Relaxed point defects in In2S3 (I41/amd)

Each is one defect in a periodic cell, named by the atoms that it adds and removes. Nearby atoms may have rearranged, and its site needn't be the most stable one. Unless it was free, the lattice is the bulk crystal's, which may come from another functional.

Sr in place of one In atom (In31S48Sr, charge -1), relaxed in r2SCAN:
80
Lattice="-7.6751 -7.6751 0 7.6751 -7.6751 0 -3.8375 -3.8375 16.3348" pbc="T T T"
S -1.871 -13.408 0.038
S 1.87 -13.408 0.048
In 0.005 -11.482 0.008
S -1.87 -5.726 0.018
S 1.869 -5.726 0.007
In -3.838 -9.547 1.446
In 3.833 -9.545 1.446
S -0.002 -15.169 2.519
S 0.001 -11.56 2.544
S 0.002 -7.567 2.527
S -0.001 -3.904 2.528
In -1.853 -13.326 2.718
In 1.852 -13.325 2.726
In -1.779 -5.742 2.683
In 1.781 -5.741 2.672
S -3.886 -11.608 2.823
S -3.817 -7.495 2.818
S 3.819 -7.492 2.816
S -3.791 -3.931 2.825
S -2.175 -13.426 5.294
S -5.498 -5.752 5.297
S -2.032 -5.703 5.316
S 2.033 -5.702 5.311
Sr 0.001 -15.337 5.436
In -3.763 -11.416 5.508
In 3.761 -11.414 5.512
In -3.775 -7.734 5.512
In 3.775 -7.732 5.511
S -2.014 -9.568 5.625
S 2.015 -9.565 5.625
S -5.594 -9.619 5.694
S 5.593 -9.618 5.696
In 0.004 -5.734 6.727
S -7.675 -11.452 8.234
S 0.001 -11.472 8.18
S -3.862 -11.45 8.163
S 3.861 -11.449 8.166
In -1.823 -9.686 8.191
In 1.824 -9.683 8.194
S -3.805 -7.755 8.168
S 3.803 -7.754 8.168
S 0 -7.698 8.207
In -1.914 -17.227 8.316
In -5.761 -9.555 8.316
S -7.674 -7.791 8.31
In -3.821 -13.443 9.645
In -3.857 -5.77 9.644
In -0.001 -11.349 10.718
S -1.86 -9.566 10.762
S 1.855 -9.563 10.764
In -7.673 -11.392 10.878
S -9.536 -9.647 10.862
S -5.809 -9.649 10.864
In -7.671 -7.882 10.888
In -0.005 -7.836 10.857
S -5.919 -13.439 11.02
S -1.749 -13.448 11.017
S 1.746 -13.447 11.015
S -1.757 -5.762 11.018
S 0 -15.168 13.516
S -7.679 -11.684 13.528
S -0.002 -11.662 13.453
S -0.003 -7.499 13.51
In -5.614 -13.439 13.637
In -2.056 -13.402 13.621
In -5.624 -5.709 13.621
In -2.062 -5.736 13.635
S -3.832 -3.884 13.749
S -3.827 -15.253 13.805
S -3.849 -11.587 13.782
S -3.849 -7.554 13.79
In 0.007 -9.603 14.832
In -7.683 -9.583 14.85
In -3.84 -19.129 16.276
S -5.698 -13.411 16.296
S -1.974 -13.403 16.287
In -3.838 -11.479 16.317
In -3.845 -7.64 16.324
S -5.69 -5.699 16.296
S -1.995 -5.706 16.304

Sr in place of one In atom (In31S48Sr, charge +1), loosely relaxed in r2SCAN:
80
Lattice="-7.6751 -7.6751 0 7.6751 -7.6751 0 -3.8375 -3.8375 16.3348" pbc="T T T"
S 1.873 -13.458 0.049
S 1.841 -9.676 -0.002
S -1.861 -5.791 0.017
S 1.872 -5.806 0.041
In 0.031 -3.889 0.008
In 0.02 -0.043 0.004
S -1.854 -13.469 0.067
In -3.829 -9.658 1.445
In 3.848 -9.668 1.446
S -7.659 -7.67 2.536
S -0.005 -7.646 2.532
S 0.003 -11.712 2.579
S 0.013 -3.982 2.556
In -1.826 -13.572 2.71
In -5.833 -5.887 2.705
In -1.765 -5.806 2.661
In 1.77 -5.82 2.68
S -3.861 -11.725 2.803
S -3.777 -7.618 2.842
S 3.791 -7.628 2.846
S -3.801 -4.049 2.812
S -2.191 -13.498 5.26
S -2.027 -5.85 5.328
S 2.037 -5.853 5.333
S -5.476 -5.825 5.262
In -3.88 -11.509 5.403
In -3.79 -3.837 5.415
Sr 0.007 -11.677 5.549
In -3.877 -7.801 5.483
In 3.894 -7.806 5.485
S -5.679 -9.65 5.652
S -2.068 -9.652 5.741
S 5.689 -9.655 5.661
S 2.076 -9.649 5.74
In 0.003 -5.891 6.71
S -0.026 -13.754 8.14
S -3.776 -11.601 8.138
In -5.638 -9.895 8.121
S -3.873 -7.782 8.141
S 3.889 -7.78 8.146
S -3.9 -3.926 8.141
In -2.03 -2.232 8.129
S 0.001 -7.872 8.231
S 0.006 -3.888 8.23
In -2.028 -9.629 8.33
In 2.038 -9.606 8.326
S 0.001 -11.728 8.547
In -3.821 -13.539 9.717
In -3.845 -5.869 9.715
S -1.746 -17.049 10.518
In 0.003 -15.117 10.529
S -5.921 -9.371 10.512
S -1.847 -9.512 10.835
S 1.845 -9.514 10.83
In -7.669 -11.214 10.935
In -0.001 -7.716 10.868
S -5.928 -13.353 11.011
S -1.739 -5.676 11.014
S -1.813 -13.326 11.136
S 1.82 -13.326 11.13
In -0.002 -11.245 11.131
S 0.007 -15.209 13.416
S -7.666 -11.637 13.479
S 0.01 -7.492 13.509
In -5.589 -13.474 13.645
S 0.005 -11.696 13.632
In -2.051 -13.537 13.721
In -5.606 -5.846 13.715
In -2.063 -5.769 13.653
S -3.849 -15.344 13.773
S -3.818 -11.66 13.804
S -3.804 -7.639 13.792
S -3.845 -3.962 13.812
In 0.014 -9.559 14.898
In -7.677 -9.545 14.853
In -3.847 -15.42 16.319
S -5.683 -13.496 16.299
In -3.848 -11.557 16.326
S -5.681 -5.815 16.32
S -1.959 -5.79 16.293

Sr in place of one In atom (In31S48Sr, atomic moments summing to 0.7 μB), loosely relaxed in r2SCAN:
80
Lattice="-7.6751 -7.6751 0 7.6751 -7.6751 0 -3.8375 -3.8375 16.3348" pbc="T T T"
S -1.868 -13.413 0.031
S 1.866 -13.414 0.034
In 0.004 -11.485 0.003
S -1.866 -5.73 0.016
S 1.865 -5.729 0.01
In -3.838 -9.554 1.442
In 3.836 -9.552 1.443
S -0.001 -15.175 2.502
S 0.001 -11.566 2.538
S 0.002 -7.565 2.531
S -0.001 -3.9 2.531
In -1.852 -13.334 2.71
In 1.851 -13.333 2.711
In -1.78 -5.739 2.68
In 1.783 -5.736 2.672
S -3.884 -11.616 2.818
S -3.819 -7.496 2.808
S 3.82 -7.495 2.81
S -3.793 -3.941 2.817
S -2.167 -13.434 5.295
S -5.514 -5.759 5.294
S -2.04 -5.711 5.313
S 2.035 -5.712 5.311
Sr -7.68 -7.695 5.409
In -3.756 -11.431 5.497
In 3.748 -11.43 5.497
In -3.777 -7.735 5.486
In 3.769 -7.735 5.491
S -2.01 -9.571 5.607
S 2.002 -9.573 5.616
S -5.583 -9.628 5.692
S 5.575 -9.631 5.696
In -0.001 -5.736 6.713
S -7.682 -11.457 8.228
S 3.84 -11.455 8.158
S -3.856 -11.449 8.157
S -0.023 -11.416 8.25
In -1.883 -9.628 8.156
In 1.859 -9.644 8.171
S -3.825 -7.745 8.154
S -0.006 -7.708 8.2
S 3.809 -7.746 8.159
In -1.928 -17.244 8.307
In -5.767 -9.569 8.303
S -7.684 -7.789 8.311
In -3.819 -13.439 9.648
In -3.853 -5.767 9.65
S -1.841 -9.593 10.731
S 1.851 -9.591 10.743
In 0.012 -11.388 10.805
In 0.011 -7.826 10.845
In -7.672 -11.399 10.872
S -9.543 -9.658 10.853
S -5.811 -9.65 10.851
In -7.679 -7.888 10.895
S -1.749 -13.455 11.024
S 1.747 -13.462 11.017
S -5.917 -13.444 11.017
S -1.751 -5.776 11.01
S -0.001 -15.175 13.516
S -7.676 -11.689 13.519
S -0.002 -11.674 13.483
S 0.001 -7.51 13.493
In -5.614 -13.432 13.642
In -2.06 -13.416 13.634
In -5.628 -5.732 13.626
In -2.049 -5.747 13.634
S -3.835 -3.902 13.732
S -3.836 -15.257 13.799
S -3.842 -11.587 13.782
S -3.838 -7.565 13.785
In 0.004 -9.598 14.846
In -7.679 -9.591 14.854
In -3.839 -19.132 16.26
S -5.698 -13.412 16.295
S -1.976 -13.406 16.29
In -3.838 -11.485 16.321
In -3.842 -7.645 16.328
S -5.686 -5.71 16.291
S -1.995 -5.714 16.296

Sr in place of one In atom (In31S48Sr, charge +3), relaxed in r2SCAN:
80
Lattice="-7.6751 -7.6751 0 7.6751 -7.6751 0 -3.8375 -3.8375 16.3348" pbc="T T T"
S 1.923 -9.65 0.006
S -5.754 -5.84 0.046
In 0.028 -3.935 0.039
S 1.951 -2.047 0.015
In 0.136 -0.139 -0.001
In 0.029 -7.779 0.059
S -1.813 -5.856 0.101
S 1.905 -5.85 0.088
In -3.741 -9.686 1.504
In 3.934 -9.632 1.476
S 0.007 -11.747 2.346
In -1.806 -13.568 2.353
S 0.013 -15.315 2.544
S 0.061 -7.699 2.628
S 0.051 -4.008 2.597
In -5.797 -5.884 2.707
In -1.721 -5.849 2.747
In 1.81 -5.832 2.727
S -3.769 -4.014 2.831
S -3.736 -11.772 2.932
S -3.785 -7.612 2.885
S 3.924 -7.542 2.929
Sr 0.013 -11.1 5.056
S -5.601 -5.638 5.285
S -2.051 -5.816 5.373
S 2.13 -5.812 5.388
In -3.744 -3.786 5.426
In -4.033 -11.356 5.531
In -4.08 -7.674 5.535
In 4.031 -7.736 5.559
S -1.958 -13.278 5.656
S -5.855 -9.544 5.734
S -2.256 -9.504 5.733
S 2.192 -9.492 5.728
S -1.914 -1.92 5.74
In 0.018 -5.855 6.704
S -1.131 -13.434 7.576
S -0.209 -11.636 8.042
S 3.704 -11.554 8.14
S -3.691 -15.409 8.206
S -3.871 -11.5 8.201
In -5.712 -9.791 8.22
S -0.007 -7.834 8.224
S -3.953 -7.738 8.183
In -2.027 -2.273 8.213
In -2.043 -9.576 8.302
In 2.084 -9.41 8.27
S 0 -3.895 8.258
In -3.83 -13.454 9.733
In -3.865 -5.808 9.724
S 1.788 -9.703 10.712
S -9.476 -9.574 10.66
S -5.894 -9.576 10.684
S -1.883 -9.627 10.812
In -7.69 -11.435 10.925
In -0.075 -11.414 10.921
In -0.028 -7.865 10.914
S -5.934 -13.485 11.024
S -1.703 -13.481 11.014
S 1.688 -13.481 11.01
S -1.755 -5.798 11.026
In -7.672 -7.862 11.139
S -7.638 -11.737 13.509
S 0.048 -11.731 13.512
S 0.045 -7.554 13.504
S -3.749 -15.27 13.645
S 0.039 -15.229 13.63
In -5.556 -13.438 13.653
In -2.012 -13.388 13.708
In -2.021 -5.875 13.692
In -5.536 -5.802 13.672
S -3.801 -11.599 13.824
S -3.815 -7.684 13.818
S -3.743 -4.002 13.782
In -0.044 -9.638 14.85
In -7.595 -9.696 14.916
In -3.732 -15.453 16.132
S 2.057 -9.681 16.18
S -5.632 -13.539 16.3
S -5.626 -5.812 16.316

Sr in place of one In atom (In31S48Sr, charge +2, atomic moments summing to 0.6 μB), relaxed in r2SCAN:
80
Lattice="-7.6751 -7.6751 0 7.6751 -7.6751 0 -3.8375 -3.8375 16.3348" pbc="T T T"
S 1.873 -13.45 0.043
In -0.008 -7.709 0.017
S -1.868 -5.792 0.039
S 1.876 -5.805 0.046
In 0.019 -3.891 0.022
S -1.841 -1.958 0.007
In 0.023 -0.034 0.01
S -1.863 -13.469 0.053
In -3.832 -9.637 1.447
In 3.839 -9.639 1.449
S 0.008 -15.297 2.545
S 0 -11.676 2.491
S 0.001 -7.647 2.568
S 0.006 -3.963 2.573
In -1.832 -13.529 2.697
In -5.834 -5.847 2.688
In -1.761 -5.8 2.678
In 1.768 -5.8 2.685
S -3.859 -11.69 2.821
S -3.796 -7.586 2.845
S 3.804 -7.588 2.846
S -3.808 -4.015 2.822
S -2.119 -13.406 5.283
Sr 0.004 -11.435 5.346
S -2.068 -5.824 5.34
S 2.076 -5.824 5.342
S -5.548 -5.73 5.278
In -3.882 -11.474 5.422
In -3.787 -3.8 5.422
In -3.992 -7.736 5.456
In 4 -7.738 5.455
S -5.707 -9.636 5.694
S -1.961 -1.962 5.691
S -2.105 -9.539 5.771
S 2.113 -9.539 5.774
In 0.003 -5.84 6.645
S -3.636 -15.329 8.148
S -3.686 -11.526 8.145
S 3.695 -11.528 8.146
S -4.027 -7.653 8.15
S 0.006 -14.348 8.205
In -5.649 -9.923 8.169
S 0.004 -7.765 8.243
S 0.006 -3.906 8.231
In -2.013 -2.253 8.163
S 0.015 -12.382 8.324
In -2.134 -9.299 8.292
In 2.146 -9.298 8.295
In -3.831 -13.424 9.744
In -3.833 -5.75 9.747
S -9.46 -9.517 10.592
S -5.879 -9.521 10.599
S -1.808 -9.658 10.714
S 1.828 -9.657 10.718
In -7.667 -7.686 10.794
In 0.012 -11.456 10.929
In -7.675 -11.342 10.934
In 0.007 -7.839 10.943
S -5.94 -13.432 11.018
S -1.73 -5.761 11.029
S -1.789 -13.425 11.127
S 1.808 -13.428 11.139
S 0.007 -15.216 13.471
S -7.674 -11.682 13.5
S 0.013 -11.69 13.532
S 0.005 -7.521 13.514
S -3.842 -15.296 13.728
In -2.05 -13.459 13.728
In -5.592 -13.433 13.667
In -5.6 -5.801 13.745
In -2.078 -5.78 13.686
S -3.825 -11.613 13.808
S -3.821 -7.637 13.809
S -3.835 -3.94 13.804
In -7.669 -9.59 14.867
In 0.002 -9.608 14.882
In -3.855 -15.422 16.247
S -5.686 -13.48 16.302
S -1.999 -13.487 16.33
S -1.969 -5.792 16.312
